Relaxed crystal structures

LaSi2 (I41/amd), relaxed in r2SCAN:
{"group": "I4_1/amd", "origin": 1, "cell": {"a": 4.385, "c": 13.666}, "sites": [["La", "4a", 0, 0, 0], ["Si", "8e", 0, 0, 0.4147]]}

La2B5 (P21/c), relaxed in r2SCAN:
{"group": "P2_1/c", "cell": {"a": 7.376, "b": 7.419, "c": 7.443, "beta": 99.3}, "sites": [["La", "4e", 0.2644, 0.3113, 0.8587], ["La", "4e", 0.2638, 0.6811, 0.2307], ["B", "4e", 0.001, 0.1697, 0.0408], ["B", "4e", 0.0024, 0.9597, 0.1701], ["B", "4e", -0.0009, 0.0948, 0.5944], ["B", "4e", 0.1793, -0.0007, 0.0285], ["B", "4e", 0.4142, -0.0026, 0.0571]]}

LaPt2B (P6222), relaxed in r2SCAN:
{"group": "P6_222", "cell": {"a": 5.561, "c": 7.977}, "sites": [["La", "3c", 0.5, 0, 0], ["Pt", "6i", 0.1544, 0.3088, 0], ["B", "3d", 0.5, 0, 0.5]]}

LaB3 (C2/c), relaxed in revTPSS:
{"group": "C2/c", "cell": {"a": 23.402, "b": 7.32, "c": 7.333, "beta": 103.12}, "sites": [["La", "8f", 0.2502, 0.5657, 0.8155], ["La", "8f", 0.4255, 0.5725, 0.9428], ["La", "8f", 0.4254, 0.9381, 0.3125], ["B", "8f", 0.3411, 0.4229, 0.1062], ["B", "8f", 0.341, 0.0782, 0.026], ["B", "8f", 0.3404, 0.21, 0.2379], ["B", "8f", 0.3411, 0.2902, 0.8936], ["B", "8f", 0.3421, 0.3406, 0.658], ["B", "8f", 0.3416, 0.1585, 0.4756], ["B", "8f", 0.2871, 0.2506, 0.027], ["B", "8f", 0.3974, 0.2503, 0.1062], ["B", "8f", 0.472, 0.247, 0.1634]]}
